Relaxed structures from a DFT study of a free-standing (010) film of 6 cation layers cut from monoclinic (P21/c) Hf0.5Zr0.5O2; Hf and Zr in alternate planes, with 2 HCl taken up on each face per 27 Å² cell

They can include metastable forms, forms that only their symmetry keeps from distorting, and reference structures, such as a clean host or a free molecule. Many lattices were held, and may come from another functional. Learned potentials proposed many of the starting structures, and made any amorphous part.

A film (4 Cl, 4 H, 6 Hf, 24 O and 6 Zr atoms), relaxed in r2SCAN+rVV10:
44
Lattice="5.1073 0 0 0.8419 5.2008 0 0 0 31.8" pbc="T T F"
Cl 0.741 0.709 6.984
Cl 3.362 2.806 7.505
H 3.76 0.386 7.733
H 1.259 4.023 7.93
O 3.272 0.225 8.558
O 0.982 3.509 8.711
Zr 1.693 1.55 9.119
Hf 4.292 3.733 9.703
O 5.073 1.763 10.196
O 2.245 0.085 10.716
O 2.747 2.689 10.715
O 5.422 4.337 11.257
Zr 3.885 1.094 11.781
Hf 2.096 4.13 12.242
O 0.525 0.856 12.833
O 3.234 2.527 13.251
O 3.653 5.11 13.382
O 0.944 3.473 13.812
Zr 1.663 1.528 14.409
Hf 4.298 3.7 14.84
O 4.995 1.758 15.418
O 2.309 0.102 15.896
O 2.727 2.725 15.969
O 5.442 4.348 16.405
Zr 3.88 1.103 17.012
Hf 2.089 4.131 17.443
O 0.548 0.867 18.009
O 3.231 2.534 18.481
O 3.654 5.108 18.614
O 0.925 3.474 18.996
Zr 1.668 1.532 19.613
Hf 4.303 3.692 20.069
O 4.974 1.745 20.57
O 2.663 2.707 21.142
O 2.328 0.063 21.15
O 5.503 4.342 21.639
Zr 3.867 1.131 22.163
Hf 2.123 4.154 22.709
O 0.584 0.895 23.125
O 3.677 2.836 23.304
H 0.864 1.415 23.902
H 4.156 3.003 24.133
Cl 2.932 0.195 24.369
Cl 1.158 3.312 24.816
